Relaxed structures from a DFT study of interstitial H at the coincidence interface of tetragonal MoSi2(110) with bcc Ta(110)

They can include metastable forms and reference structures, such as a clean host or a free molecule. Learned potentials proposed many of the starting structures, and made any amorphous part.

A periodic cell (HMo36Si72Ta56), relaxed in r2SCAN with the first 32 atoms held:
165
Lattice="-4.5389 7.8367 0 -9.0132 -7.8367 0 0 0 23.0665" pbc="T T T"
Ta -7.262 -4.161 19.727
Ta -6.916 -1.426 19.727
Ta -9.531 -0.243 19.727
Ta -9.186 2.493 19.727
Ta -10.165 -5.786 19.816
Ta -9.807 -2.971 19.803
Ta -4.37 -2.616 19.803
Ta -12.435 -1.868 19.816
Ta -1.448 -0.834 19.837
Ta -4.012 0.199 19.816
Ta -12.077 0.948 19.803
Ta -6.64 1.302 19.803
Ta -3.717 3.084 19.837
Ta -6.282 4.118 19.816
Si -9.293 -4.247 22.044
Si -4.885 -1.34 22.044
Si -11.562 -0.328 22.044
Si -7.155 2.578 22.044
Si -7.066 -5.446 22.104
Si -4.842 -4.059 22.104
Mo -7.089 -2.794 22.148
Si -9.336 -1.528 22.104
Si -7.111 -0.141 22.104
Si -2.608 -0.109 22.122
Mo -9.358 1.125 22.148
Si -2.557 2.359 22.122
Si -4.878 3.809 22.122
Si -4.826 6.277 22.122
Mo -9.31 -6.772 22.207
Mo -11.579 -2.854 22.207
Mo -4.868 1.185 22.207
Mo -7.137 5.104 22.207
Si -8.2 -6.076 1.318
Mo -10.455 -4.768 1.324
Mo -5.951 -4.751 1.292
Si -8.203 -3.463 1.296
Si -10.469 -2.158 1.317
Si -5.968 -2.121 1.294
Mo -12.725 -0.849 1.323
Mo -8.22 -0.833 1.292
Mo -3.716 -0.815 1.324
Si -10.473 0.456 1.295
Si -5.971 0.493 1.318
Si -1.447 0.476 1.33
Si -8.238 1.797 1.294
Si -3.71 1.778 1.329
Mo -5.985 3.103 1.324
Si -8.24 4.411 1.318
Si -3.716 4.394 1.329
Si -5.98 5.696 1.329
Mo -9.325 -6.709 3.583
Si -7.06 -5.395 3.575
Si -9.343 -4.102 3.575
Si -4.835 -4.104 3.574
Mo -11.594 -2.79 3.582
Mo -7.082 -2.79 3.574
Si -9.329 -1.476 3.574
Si -4.822 -1.478 3.575
Si -11.613 -0.184 3.575
Si -7.105 -0.186 3.574
Si -2.585 -0.185 3.577
Mo -9.352 1.128 3.573
Mo -4.839 1.129 3.583
Si -7.092 2.44 3.573
Si -2.566 2.442 3.578
Si -4.854 3.734 3.575
Mo -7.108 5.047 3.583
Si -4.836 6.36 3.578
Si -8.205 -6.06 5.843
Mo -10.457 -4.748 5.835
Mo -5.944 -4.748 5.845
Si -8.192 -3.434 5.845
Si -10.474 -2.141 5.841
Si -5.967 -2.144 5.844
Mo -12.726 -0.83 5.835
Mo -8.214 -0.83 5.845
Mo -3.701 -0.83 5.833
Si -10.461 0.484 5.845
Si -5.953 0.482 5.842
Si -1.428 0.484 5.84
Si -8.237 1.774 5.841
Si -3.715 1.775 5.838
Mo -5.971 3.09 5.832
Si -8.223 4.401 5.841
Si -3.696 4.403 5.837
Si -5.986 5.695 5.838
Mo -9.312 -6.721 8.095
Si -7.058 -5.418 8.125
Si -9.324 -4.114 8.103
Si -4.823 -4.076 8.121
Mo -11.58 -2.803 8.094
Mo -7.076 -2.79 8.127
Si -9.327 -1.499 8.125
Si -4.826 -1.461 8.098
Si -11.593 -0.195 8.102
Si -7.092 -0.158 8.123
Si -2.57 -0.174 8.087
Mo -9.344 1.129 8.128
Mo -4.841 1.149 8.088
Si -2.574 2.439 8.09
Si -7.097 2.453 8.088
Si -4.834 3.745 8.071
Mo -7.112 5.069 8.093
Si -4.844 6.359 8.088
Mo -5.973 3.15 10.239
Mo -10.432 -4.804 10.279
Mo -5.934 -4.75 10.336
Mo -12.703 -0.88 10.277
Mo -8.205 -0.835 10.338
Mo -3.718 -0.765 10.277
Si -3.673 4.341 10.344
Si -8.143 -6.195 10.445
Si -8.177 -3.484 10.396
Si -10.412 -2.279 10.447
Si -5.951 -2.098 10.372
Si -10.448 0.436 10.395
Si -1.412 0.418 10.357
Si -6.006 0.63 10.449
Si -8.218 1.82 10.379
Si -3.739 1.871 10.381
Si -8.274 4.544 10.441
Si -6.003 5.794 10.363
H -6.033 3.6 12.082
Ta -4.845 5.06 12.645
Ta -9.032 -7.752 12.674
Ta -8.699 -4.936 12.694
Ta -11.314 -3.848 12.672
Ta -2.902 -1.747 12.676
Ta -10.968 -1.02 12.693
Ta -5.537 -0.68 12.682
Ta -2.573 1.114 12.654
Ta -5.141 2.068 12.712
Ta -7.854 3.256 12.692
Ta -5.846 -3.39 12.755
Ta -8.435 -2.203 12.77
Ta -8.086 0.528 12.757
Ta -10.7 1.713 12.77
Ta -7.284 -4.197 15.104
Ta -9.862 -3.066 15.106
Ta -4.355 -2.535 15.098
Ta -6.939 -1.403 15.098
Ta -1.457 -0.842 15.089
Ta -9.546 -0.278 15.099
Ta -4.026 0.262 15.063
Ta -12.125 0.854 15.109
Ta -6.618 1.382 15.105
Ta -1.161 1.968 15.069
Ta -9.213 2.518 15.101
Ta -3.733 3.067 15.09
Ta -6.307 4.189 15.079
Ta -3.433 5.886 15.063
Ta -8.718 -5.022 17.393
Ta -5.791 -3.357 17.398
Ta -8.405 -2.237 17.4
Ta -2.889 -1.689 17.427
Ta -10.987 -1.105 17.392
Ta -5.479 -0.574 17.392
Ta -0.022 0.011 17.431
Ta -8.06 0.56 17.398
Ta -2.589 1.12 17.406
Ta -10.672 1.681 17.401
Ta -5.157 2.227 17.429
Ta -7.745 3.345 17.391
Ta -2.294 3.929 17.429
Ta -4.861 5.037 17.402

A slab (HMo36Si72Ta56), relaxed in r2SCAN with the first 32 atoms held:
165
Lattice="-4.5389 7.8367 0 -9.0132 -7.8367 0 0 0 33.63" pbc="T T F"
Ta -7.262 -4.16 13.429
Ta -6.917 -1.425 13.429
Ta -9.532 -0.241 13.429
Ta -9.186 2.494 13.429
Ta -10.166 -5.785 13.518
Ta -9.808 -2.969 13.505
Ta -4.371 -2.615 13.505
Ta -12.436 -1.866 13.518
Ta -1.448 -0.833 13.539
Ta -4.013 0.201 13.518
Ta -12.078 0.949 13.505
Ta -6.64 1.304 13.505
Ta -3.718 3.086 13.539
Ta -6.283 4.119 13.518
Si -9.293 -4.246 15.746
Si -4.886 -1.339 15.746
Si -11.563 -0.327 15.746
Si -7.155 2.58 15.746
Si -7.067 -5.445 15.807
Si -4.843 -4.058 15.807
Mo -7.089 -2.792 15.85
Si -9.337 -1.526 15.807
Si -7.112 -0.139 15.807
Si -2.609 -0.108 15.824
Mo -9.359 1.126 15.85
Si -2.557 2.36 15.824
Si -4.878 3.811 15.824
Si -4.827 6.279 15.824
Mo -9.31 -6.771 15.909
Mo -11.58 -2.852 15.909
Mo -4.868 1.186 15.909
Mo -7.138 5.105 15.909
H -12.711 -1.446 5.411
Ta -9.022 -7.818 6.508
Ta -8.684 -5.015 6.497
Ta -5.792 -3.361 6.492
Ta -8.369 -2.222 6.487
Ta -2.895 -1.673 6.5
Ta -10.977 -1.129 6.46
Ta -5.475 -0.552 6.498
Ta -8.068 0.558 6.493
Ta -2.606 1.123 6.503
Ta -10.648 1.678 6.495
Ta -5.178 2.251 6.492
Ta -7.739 3.368 6.504
Ta -2.247 3.875 6.502
Ta -4.836 5.051 6.468
Ta -10.149 -5.869 8.777
Ta -7.244 -4.191 8.761
Ta -9.832 -3.068 8.754
Ta -4.343 -2.513 8.767
Ta -12.414 -1.956 8.759
Ta -6.927 -1.394 8.765
Ta -1.447 -0.831 8.78
Ta -9.515 -0.273 8.766
Ta -4.034 0.288 8.776
Ta -12.103 0.845 8.768
Ta -6.617 1.406 8.769
Ta -9.199 2.522 8.765
Ta -3.723 3.088 8.768
Ta -6.301 4.206 8.781
Ta -8.707 -5.011 11.1
Ta -5.781 -3.348 11.095
Ta -8.4 -2.234 11.094
Ta -2.875 -1.687 11.132
Ta -10.979 -1.096 11.091
Ta -5.468 -0.569 11.093
Ta -0.021 0.027 11.13
Ta -8.049 0.568 11.099
Ta -2.586 1.126 11.117
Ta -10.668 1.681 11.096
Ta -5.148 2.235 11.129
Ta -7.741 3.348 11.096
Ta -2.289 3.94 11.128
Ta -4.85 5.049 11.111
Si -8.206 -6.077 18.087
Mo -10.46 -4.769 18.095
Mo -5.955 -4.751 18.062
Si -8.208 -3.463 18.063
Si -10.475 -2.159 18.087
Si -5.971 -2.121 18.064
Mo -12.73 -0.85 18.094
Mo -8.224 -0.833 18.062
Mo -3.719 -0.815 18.095
Si -10.478 0.455 18.064
Si -5.974 0.493 18.087
Si -1.452 0.475 18.1
Si -8.24 1.797 18.063
Si -3.714 1.778 18.1
Mo -5.988 3.103 18.095
Si -8.243 4.411 18.087
Si -3.721 4.393 18.1
Si -5.984 5.696 18.099
Si -7.071 -5.397 20.342
Si -9.351 -4.103 20.348
Si -4.839 -4.105 20.342
Mo -7.089 -2.792 20.34
Si -9.34 -1.479 20.342
Si -4.828 -1.48 20.348
Si -11.621 -0.185 20.347
Si -7.108 -0.187 20.342
Mo -9.359 1.126 20.34
Si -7.097 2.438 20.347
Mo -9.334 -6.711 20.353
Mo -11.604 -2.792 20.353
Si -2.591 -0.186 20.352
Mo -4.845 1.127 20.353
Si -2.575 2.439 20.352
Si -4.86 3.732 20.352
Mo -7.114 5.045 20.353
Si -4.845 6.357 20.352
Si -8.216 -6.062 22.613
Mo -10.471 -4.751 22.608
Mo -5.955 -4.752 22.604
Si -8.208 -3.44 22.609
Si -10.485 -2.144 22.613
Si -5.971 -2.145 22.609
Mo -12.74 -0.833 22.608
Mo -8.224 -0.833 22.604
Mo -3.708 -0.833 22.608
Si -10.477 0.479 22.608
Si -5.963 0.477 22.613
Si -1.443 0.478 22.615
Si -8.24 1.774 22.609
Si -3.722 1.774 22.615
Mo -5.978 3.085 22.608
Si -8.232 4.396 22.613
Si -3.713 4.396 22.615
Si -5.991 5.692 22.615
Mo -9.337 -6.71 24.854
Si -7.066 -5.395 24.893
Si -9.36 -4.108 24.894
Si -4.843 -4.108 24.893
Mo -11.606 -2.792 24.854
Mo -7.089 -2.792 24.852
Si -9.335 -1.477 24.893
Si -4.819 -1.477 24.894
Si -11.629 -0.189 24.894
Si -7.113 -0.19 24.893
Si -2.595 -0.19 24.895
Mo -9.359 1.126 24.852
Mo -4.842 1.125 24.854
Si -7.088 2.441 24.894
Si -2.57 2.442 24.895
Si -4.865 3.728 24.895
Mo -7.111 5.044 24.854
Si -4.839 6.36 24.895
Mo -10.472 -4.751 27.046
Mo -5.954 -4.752 27.044
Mo -12.741 -0.833 27.046
Mo -8.224 -0.833 27.044
Mo -3.707 -0.834 27.046
Mo -5.976 3.085 27.046
Si -8.234 -6.079 27.129
Si -8.192 -3.424 27.127
Si -10.503 -2.161 27.129
Si -5.987 -2.161 27.128
Si -10.461 0.494 27.127
Si -5.945 0.494 27.129
Si -1.426 0.495 27.13
Si -8.256 1.757 27.127
Si -3.739 1.757 27.13
Si -8.214 4.412 27.129
Si -3.696 4.413 27.13
Si -6.008 5.675 27.13

A slab (HMo36Si72Ta56), relaxed in r2SCAN with the first 32 atoms held:
165
Lattice="-4.5389 7.8367 0 -9.0132 -7.8367 0 0 0 33.63" pbc="T T F"
Ta -7.262 -4.16 13.429
Ta -6.917 -1.425 13.429
Ta -9.532 -0.241 13.429
Ta -9.186 2.494 13.429
Ta -10.166 -5.785 13.518
Ta -9.808 -2.969 13.505
Ta -4.371 -2.615 13.505
Ta -12.436 -1.866 13.518
Ta -1.448 -0.833 13.539
Ta -4.013 0.201 13.518
Ta -12.078 0.949 13.505
Ta -6.64 1.304 13.505
Ta -3.718 3.086 13.539
Ta -6.283 4.119 13.518
Si -9.293 -4.246 15.746
Si -4.886 -1.339 15.746
Si -11.563 -0.327 15.746
Si -7.155 2.58 15.746
Si -7.067 -5.445 15.807
Si -4.843 -4.058 15.807
Mo -7.089 -2.792 15.85
Si -9.337 -1.526 15.807
Si -7.112 -0.139 15.807
Si -2.609 -0.108 15.824
Mo -9.359 1.126 15.85
Si -2.557 2.36 15.824
Si -4.878 3.811 15.824
Si -4.827 6.279 15.824
Mo -9.31 -6.771 15.909
Mo -11.58 -2.852 15.909
Mo -4.868 1.186 15.909
Mo -7.138 5.105 15.909
Ta -8.697 -5.039 6.498
Ta -5.798 -3.349 6.491
Ta -8.382 -2.234 6.491
Ta -2.897 -1.663 6.495
Ta -10.967 -1.12 6.498
Ta -5.483 -0.545 6.498
Ta -0.001 -0.002 6.495
Ta -8.067 0.569 6.491
Ta -2.584 1.127 6.505
Ta -10.652 1.684 6.491
Ta -5.166 2.255 6.495
Ta -7.752 3.374 6.498
Ta -2.27 3.917 6.495
Ta -4.853 5.045 6.505
Ta -10.147 -5.873 8.774
Ta -7.248 -4.191 8.76
Ta -9.834 -3.074 8.764
Ta -4.346 -2.509 8.764
Ta -12.416 -1.955 8.774
Ta -6.932 -1.393 8.76
Ta -1.449 -0.832 8.776
Ta -9.517 -0.272 8.76
Ta -4.033 0.29 8.774
Ta -12.103 0.844 8.764
Ta -6.616 1.409 8.764
Ta -9.202 2.526 8.76
Ta -3.718 3.086 8.776
Ta -6.303 4.209 8.774
Ta -8.708 -5.014 11.094
Ta -5.781 -3.348 11.097
Ta -8.399 -2.236 11.097
Ta -2.879 -1.686 11.132
Ta -10.978 -1.096 11.094
Ta -5.471 -0.569 11.094
Ta -0.019 0.021 11.132
Ta -8.051 0.57 11.097
Ta -2.583 1.127 11.113
Ta -10.668 1.683 11.097
Ta -5.148 2.233 11.132
Ta -7.741 3.349 11.094
Ta -2.288 3.94 11.132
Ta -4.853 5.045 11.113
Si -8.206 -6.077 18.088
Mo -10.46 -4.768 18.095
Mo -5.955 -4.751 18.063
Si -8.208 -3.463 18.064
Si -10.475 -2.159 18.088
Si -5.971 -2.121 18.063
Mo -12.73 -0.85 18.095
Mo -8.224 -0.833 18.062
Mo -3.719 -0.816 18.091
Si -10.478 0.455 18.064
Si -5.973 0.493 18.089
Si -1.452 0.475 18.1
Si -8.24 1.797 18.063
Si -3.714 1.777 18.101
Mo -5.988 3.103 18.093
Si -8.243 4.411 18.089
Si -3.721 4.394 18.1
Si -5.984 5.696 18.101
Si -7.071 -5.397 20.343
Si -9.352 -4.104 20.348
Si -4.839 -4.105 20.343
Mo -7.089 -2.792 20.341
Si -9.34 -1.479 20.343
Si -4.827 -1.48 20.348
Si -11.621 -0.185 20.348
Si -7.108 -0.187 20.342
Mo -9.359 1.126 20.34
Si -7.096 2.439 20.348
Mo -9.335 -6.711 20.354
Mo -11.604 -2.793 20.353
Si -2.591 -0.187 20.352
Mo -4.843 1.124 20.352
Si -2.576 2.439 20.352
Si -4.862 3.731 20.353
Mo -7.116 5.048 20.352
Si -4.845 6.357 20.352
Si -8.216 -6.062 22.614
Mo -10.471 -4.751 22.609
Mo -5.955 -4.751 22.606
Si -8.208 -3.44 22.61
Si -10.486 -2.143 22.614
Si -5.971 -2.144 22.609
Mo -12.741 -0.832 22.609
Mo -8.224 -0.833 22.606
Mo -3.708 -0.833 22.613
Si -10.478 0.479 22.61
Si -5.963 0.481 22.614
Si -1.444 0.478 22.615
Si -8.241 1.774 22.608
Si -3.726 1.777 22.616
Mo -5.978 3.085 22.599
Si -8.229 4.394 22.614
Si -3.713 4.397 22.614
Si -5.992 5.689 22.616
Mo -9.338 -6.71 24.854
Si -7.066 -5.394 24.896
Si -9.36 -4.107 24.897
Si -4.844 -4.108 24.896
Mo -11.603 -2.79 24.852
Mo -7.09 -2.792 24.852
Si -9.336 -1.476 24.896
Si -4.821 -1.477 24.889
Si -11.63 -0.189 24.898
Si -7.113 -0.189 24.896
Si -2.594 -0.189 24.89
Mo -9.363 1.125 24.85
Mo -4.846 1.133 24.862
Si -7.098 2.437 24.891
Si -2.571 2.442 24.899
Si -4.856 3.734 24.892
Mo -7.108 5.038 24.862
Si -4.84 6.36 24.898
Mo -5.954 -4.75 27.049
Mo -8.224 -0.831 27.049
Mo -3.707 -0.834 27.038
Si -8.233 -6.08 27.128
Mo -10.473 -4.751 27.051
Si -8.194 -3.421 27.126
Si -10.511 -2.162 27.137
Si -5.984 -2.158 27.122
Mo -12.742 -0.834 27.051
Si -10.455 0.497 27.135
Si -5.939 0.495 27.139
Si -1.43 0.492 27.124
Si -8.251 1.762 27.124
Si -3.743 1.753 27.139
Mo -5.977 3.084 27.097
Si -8.21 4.417 27.139
Si -3.702 4.409 27.126
Si -6.015 5.675 27.139
H -5.977 3.083 28.847

A slab (HMo36Si72Ta56), relaxed in r2SCAN with the first 32 atoms held:
165
Lattice="-4.5389 7.8367 0 -9.0132 -7.8367 0 0 0 33.63" pbc="T T F"
Ta -7.262 -4.16 13.429
Ta -6.917 -1.425 13.429
Ta -9.532 -0.241 13.429
Ta -9.186 2.494 13.429
Ta -10.166 -5.785 13.518
Ta -9.808 -2.969 13.505
Ta -4.371 -2.615 13.505
Ta -12.436 -1.866 13.518
Ta -1.448 -0.833 13.539
Ta -4.013 0.201 13.518
Ta -12.078 0.949 13.505
Ta -6.64 1.304 13.505
Ta -3.718 3.086 13.539
Ta -6.283 4.119 13.518
Si -9.293 -4.246 15.746
Si -4.886 -1.339 15.746
Si -11.563 -0.327 15.746
Si -7.155 2.58 15.746
Si -7.067 -5.445 15.807
Si -4.843 -4.058 15.807
Mo -7.089 -2.792 15.85
Si -9.337 -1.526 15.807
Si -7.112 -0.139 15.807
Si -2.609 -0.108 15.824
Mo -9.359 1.126 15.85
Si -2.557 2.36 15.824
Si -4.878 3.811 15.824
Si -4.827 6.279 15.824
Mo -9.31 -6.771 15.909
Mo -11.58 -2.852 15.909
Mo -4.868 1.186 15.909
Mo -7.138 5.105 15.909
Ta -8.697 -5.039 6.498
Ta -5.797 -3.35 6.491
Ta -8.382 -2.234 6.491
Ta -2.896 -1.664 6.495
Ta -10.966 -1.121 6.498
Ta -5.482 -0.545 6.498
Ta -8.067 0.568 6.491
Ta -2.583 1.126 6.505
Ta -10.651 1.684 6.491
Ta -5.166 2.255 6.495
Ta -7.752 3.373 6.498
Ta -2.27 3.916 6.495
Ta -4.852 5.044 6.505
Ta -4.539 7.834 6.495
Ta -10.146 -5.874 8.774
Ta -7.247 -4.191 8.76
Ta -9.833 -3.075 8.764
Ta -4.346 -2.509 8.764
Ta -12.416 -1.956 8.774
Ta -6.932 -1.393 8.76
Ta -1.448 -0.833 8.776
Ta -9.517 -0.273 8.76
Ta -4.033 0.29 8.775
Ta -12.103 0.843 8.764
Ta -6.615 1.409 8.764
Ta -9.201 2.525 8.76
Ta -3.718 3.085 8.776
Ta -6.302 4.208 8.774
Ta -8.708 -5.015 11.094
Ta -5.781 -3.348 11.097
Ta -8.398 -2.236 11.097
Ta -2.878 -1.687 11.132
Ta -10.978 -1.096 11.094
Ta -5.471 -0.569 11.094
Ta -0.019 0.021 11.132
Ta -8.05 0.57 11.097
Ta -2.583 1.126 11.113
Ta -10.668 1.683 11.097
Ta -5.147 2.232 11.132
Ta -7.741 3.349 11.094
Ta -2.288 3.939 11.132
Ta -4.852 5.044 11.113
Si -8.206 -6.077 18.089
Mo -10.46 -4.768 18.093
Mo -5.955 -4.751 18.062
Si -8.208 -3.463 18.063
Si -10.475 -2.158 18.089
Si -5.971 -2.121 18.064
Mo -12.73 -0.85 18.091
Mo -8.224 -0.833 18.062
Mo -3.719 -0.816 18.095
Si -10.478 0.455 18.063
Si -5.973 0.493 18.088
Si -1.451 0.475 18.101
Si -8.24 1.797 18.064
Si -3.714 1.777 18.1
Mo -5.988 3.103 18.095
Si -8.243 4.411 18.088
Si -3.721 4.394 18.101
Si -5.983 5.696 18.1
Si -7.071 -5.398 20.343
Si -9.353 -4.105 20.348
Si -4.839 -4.105 20.343
Mo -7.09 -2.792 20.34
Si -9.34 -1.479 20.342
Si -4.828 -1.48 20.348
Si -11.621 -0.186 20.348
Si -7.108 -0.187 20.343
Mo -9.359 1.126 20.341
Si -7.097 2.438 20.348
Mo -9.333 -6.713 20.352
Mo -11.605 -2.79 20.352
Si -2.59 -0.186 20.352
Mo -4.845 1.127 20.353
Si -2.574 2.44 20.353
Si -4.86 3.732 20.352
Mo -7.114 5.045 20.354
Si -4.844 6.358 20.352
Si -8.219 -6.06 22.614
Mo -10.471 -4.751 22.599
Mo -5.955 -4.752 22.606
Si -8.207 -3.439 22.608
Si -10.485 -2.147 22.614
Si -5.971 -2.144 22.61
Mo -12.74 -0.833 22.613
Mo -8.225 -0.833 22.606
Mo -3.707 -0.833 22.609
Si -10.477 0.478 22.608
Si -5.963 0.478 22.614
Si -1.444 0.482 22.616
Si -8.24 1.774 22.61
Si -3.723 1.774 22.614
Mo -5.977 3.086 22.609
Si -8.232 4.396 22.614
Si -3.71 4.394 22.616
Si -5.991 5.693 22.615
Mo -9.34 -6.704 24.862
Si -7.066 -5.395 24.896
Si -9.351 -4.102 24.891
Si -4.843 -4.108 24.896
Mo -11.603 -2.798 24.862
Mo -7.086 -2.79 24.85
Si -9.335 -1.476 24.896
Si -4.819 -1.477 24.898
Si -11.628 -0.188 24.888
Si -7.113 -0.19 24.896
Si -2.596 -0.19 24.898
Mo -9.359 1.126 24.852
Mo -4.846 1.124 24.852
Si -7.088 2.442 24.897
Si -2.579 2.437 24.892
Si -4.865 3.729 24.899
Mo -7.111 5.044 24.854
Si -4.841 6.36 24.89
Mo -5.956 -4.752 27.049
Mo -12.741 -0.833 27.038
Mo -8.225 -0.834 27.049
Si -8.238 -6.083 27.139
Mo -10.472 -4.751 27.097
Si -8.197 -3.428 27.124
Si -10.509 -2.161 27.139
Si -5.994 -2.162 27.135
Mo -3.707 -0.832 27.051
Si -10.465 0.492 27.121
Si -5.938 0.496 27.137
Si -1.421 0.496 27.139
Si -8.255 1.756 27.126
Si -3.733 1.762 27.126
Mo -5.976 3.086 27.051
Si -8.216 4.414 27.128
Si -3.691 4.417 27.139
Si -6.005 5.679 27.124
H -10.473 -4.752 28.847

A slab (HMo36Si72Ta56), relaxed in r2SCAN with the first 32 atoms held:
165
Lattice="-4.5389 7.8367 0 -9.0132 -7.8367 0 0 0 33.63" pbc="T T F"
Ta -7.262 -4.16 13.429
Ta -6.917 -1.425 13.429
Ta -9.532 -0.241 13.429
Ta -9.186 2.494 13.429
Ta -10.166 -5.785 13.518
Ta -9.808 -2.969 13.505
Ta -4.371 -2.615 13.505
Ta -12.436 -1.866 13.518
Ta -1.448 -0.833 13.539
Ta -4.013 0.201 13.518
Ta -12.078 0.949 13.505
Ta -6.64 1.304 13.505
Ta -3.718 3.086 13.539
Ta -6.283 4.119 13.518
Si -9.293 -4.246 15.746
Si -4.886 -1.339 15.746
Si -11.563 -0.327 15.746
Si -7.155 2.58 15.746
Si -7.067 -5.445 15.807
Si -4.843 -4.058 15.807
Mo -7.089 -2.792 15.85
Si -9.337 -1.526 15.807
Si -7.112 -0.139 15.807
Si -2.609 -0.108 15.824
Mo -9.359 1.126 15.85
Si -2.557 2.36 15.824
Si -4.878 3.811 15.824
Si -4.827 6.279 15.824
Mo -9.31 -6.771 15.909
Mo -11.58 -2.852 15.909
Mo -4.868 1.186 15.909
Mo -7.138 5.105 15.909
Ta -8.697 -5.039 6.498
Ta -5.797 -3.35 6.491
Ta -8.382 -2.234 6.491
Ta -2.896 -1.664 6.495
Ta -10.966 -1.121 6.498
Ta -5.482 -0.545 6.498
Ta -8.067 0.569 6.491
Ta -2.583 1.126 6.505
Ta -10.651 1.684 6.491
Ta -5.166 2.255 6.495
Ta -7.752 3.373 6.498
Ta -2.27 3.916 6.495
Ta -4.852 5.044 6.505
Ta -4.539 7.834 6.495
Ta -10.146 -5.874 8.774
Ta -7.247 -4.191 8.76
Ta -9.833 -3.075 8.764
Ta -4.346 -2.509 8.764
Ta -12.416 -1.956 8.774
Ta -6.932 -1.393 8.76
Ta -1.448 -0.833 8.776
Ta -9.517 -0.273 8.76
Ta -4.033 0.29 8.775
Ta -12.103 0.844 8.764
Ta -6.615 1.409 8.764
Ta -9.201 2.525 8.76
Ta -3.718 3.085 8.776
Ta -6.302 4.208 8.774
Ta -8.708 -5.015 11.094
Ta -5.781 -3.348 11.097
Ta -8.398 -2.236 11.097
Ta -2.878 -1.687 11.132
Ta -10.978 -1.096 11.094
Ta -5.471 -0.569 11.094
Ta -0.019 0.021 11.132
Ta -8.05 0.57 11.097
Ta -2.583 1.126 11.113
Ta -10.668 1.683 11.097
Ta -5.147 2.232 11.132
Ta -7.741 3.349 11.094
Ta -2.288 3.939 11.132
Ta -4.852 5.045 11.113
Si -8.206 -6.077 18.089
Mo -10.46 -4.768 18.091
Mo -5.955 -4.751 18.062
Si -8.208 -3.463 18.063
Si -10.475 -2.159 18.089
Si -5.971 -2.121 18.064
Mo -12.73 -0.85 18.093
Mo -8.224 -0.833 18.062
Mo -3.719 -0.816 18.095
Si -10.478 0.455 18.063
Si -5.973 0.493 18.088
Si -1.452 0.476 18.101
Si -8.24 1.797 18.064
Si -3.714 1.777 18.1
Mo -5.988 3.103 18.095
Si -8.243 4.411 18.087
Si -3.721 4.394 18.101
Si -5.983 5.696 18.1
Si -7.071 -5.398 20.342
Si -9.352 -4.104 20.348
Si -4.839 -4.105 20.343
Mo -7.09 -2.792 20.341
Si -9.34 -1.48 20.342
Si -4.828 -1.481 20.348
Si -11.622 -0.187 20.348
Si -7.108 -0.187 20.343
Mo -9.359 1.126 20.34
Si -7.097 2.438 20.348
Mo -9.336 -6.708 20.352
Mo -11.602 -2.795 20.352
Si -2.59 -0.187 20.352
Mo -4.845 1.126 20.354
Si -2.574 2.439 20.352
Si -4.86 3.732 20.352
Mo -7.114 5.045 20.353
Si -4.843 6.358 20.352
Si -8.216 -6.066 22.614
Mo -10.471 -4.751 22.613
Mo -5.955 -4.752 22.605
Si -8.208 -3.44 22.608
Si -10.488 -2.142 22.614
Si -5.971 -2.145 22.61
Mo -12.74 -0.833 22.599
Mo -8.224 -0.834 22.606
Mo -3.708 -0.833 22.609
Si -10.477 0.479 22.608
Si -5.963 0.477 22.614
Si -1.44 0.476 22.616
Si -8.24 1.774 22.609
Si -3.722 1.774 22.614
Mo -5.977 3.084 22.609
Si -8.232 4.396 22.614
Si -3.713 4.399 22.616
Si -5.992 5.692 22.614
Mo -9.355 1.127 24.85
Mo -9.333 -6.717 24.862
Si -7.066 -5.395 24.896
Si -9.358 -4.107 24.888
Si -4.843 -4.109 24.896
Mo -11.61 -2.786 24.862
Mo -7.089 -2.792 24.851
Si -9.335 -1.477 24.896
Si -4.819 -1.477 24.896
Si -11.62 -0.185 24.89
Si -7.113 -0.19 24.895
Si -2.595 -0.19 24.898
Mo -4.841 1.125 24.854
Si -7.088 2.441 24.897
Si -2.571 2.441 24.889
Si -4.865 3.728 24.898
Mo -7.115 5.042 24.852
Si -4.848 6.355 24.892
Mo -10.471 -4.752 27.037
Mo -5.955 -4.753 27.049
Mo -8.225 -0.834 27.049
Si -8.24 -6.08 27.139
Si -8.195 -3.427 27.121
Si -10.507 -2.165 27.138
Si -5.985 -2.163 27.126
Mo -12.74 -0.834 27.096
Mo -3.706 -0.833 27.051
Si -10.467 0.49 27.124
Si -5.946 0.495 27.128
Si -1.422 0.498 27.139
Si -8.263 1.755 27.135
Si -3.735 1.76 27.123
Mo -5.976 3.086 27.051
Si -8.207 4.414 27.137
Si -3.69 4.413 27.139
Si -6.002 5.68 27.126
H -12.741 -0.835 28.846
